Relaxed surfaces of Se7Nb8Ta8Pb (P4mm)

Miller indices refer to the conventional cell with roughly a = 6.8 Å, c = 9.9 Å. A slab's termination, or an adsorbate's site, needn't be the most stable one. Unless it was free, the lattice is the bulk crystal's, which may come from another functional.

A (001) slab (16 Nb, 2 Pb, 14 Se and 16 Ta atoms), relaxed in r2SCAN+rVV10 with the first 24 atoms held:
48
Lattice="6.761 0 0 0 6.761 0 0 0 32.5835" pbc="T T F"
Ta 0 0 11.828
Ta 3.381 0 11.805
Ta 0 3.381 11.805
Ta 3.381 3.381 11.842
Nb 1.711 1.711 13.462
Nb 5.05 1.711 13.462
Nb 1.711 5.05 13.462
Nb 5.05 5.05 13.462
Se 3.381 0 14.606
Se 0 3.381 14.606
Se 3.381 3.381 14.688
Pb 0 0 15.104
Se 1.708 1.708 17.479
Se 5.053 1.708 17.479
Se 1.708 5.053 17.479
Se 5.053 5.053 17.479
Nb 0 0 18.579
Nb 3.381 0 18.633
Nb 0 3.381 18.633
Nb 3.381 3.381 18.696
Ta 1.685 1.685 20.3
Ta 5.076 1.685 20.3
Ta 1.685 5.076 20.3
Ta 5.076 5.076 20.3
Se 1.693 1.693 7.444
Se 5.068 1.693 7.444
Se 1.693 5.068 7.444
Se 5.068 5.068 7.444
Nb 0 0 8.631
Nb 3.381 0 8.634
Nb 0 3.381 8.634
Nb 3.381 3.381 8.635
Ta 1.689 1.689 10.275
Ta 5.072 1.689 10.275
Ta 1.689 5.072 10.275
Ta 5.072 5.072 10.275
Ta 3.381 0 21.827
Ta 0 3.381 21.827
Ta 0 0 21.866
Ta 3.381 3.381 21.871
Nb 1.709 1.709 23.482
Nb 5.052 1.709 23.482
Nb 1.709 5.052 23.482
Nb 5.052 5.052 23.482
Se 3.381 0 24.609
Se 0 3.381 24.609
Se 3.381 3.381 24.728
Pb 0 0 25.21
